Relaxed crystal structures

Ga2Se5 (C2/m), relaxed in r2SCAN+rVV10:
{"group": "C2/m", "cell": {"a": 14.941, "b": 3.777, "c": 7.269, "beta": 119.45}, "sites": [["Ga", "4i", 0.3439, 0, 0.1558], ["Se", "2a", 0, 0, 0], ["Se", "4i", 0.2344, 0, 0.7627], ["Se", "4i", 0.4783, 0, 0.7239]]}

In2S5 (C2/m), relaxed in r2SCAN+rVV10:
{"group": "C2/m", "cell": {"a": 15.229, "b": 3.75, "c": 6.503, "beta": 119.65}, "sites": [["In", "4i", 0.3502, 0, 0.2159], ["S", "2a", 0, 0, 0], ["S", "4i", 0.2454, 0, 0.7475], ["S", "4i", 0.478, 0, 0.733]]}
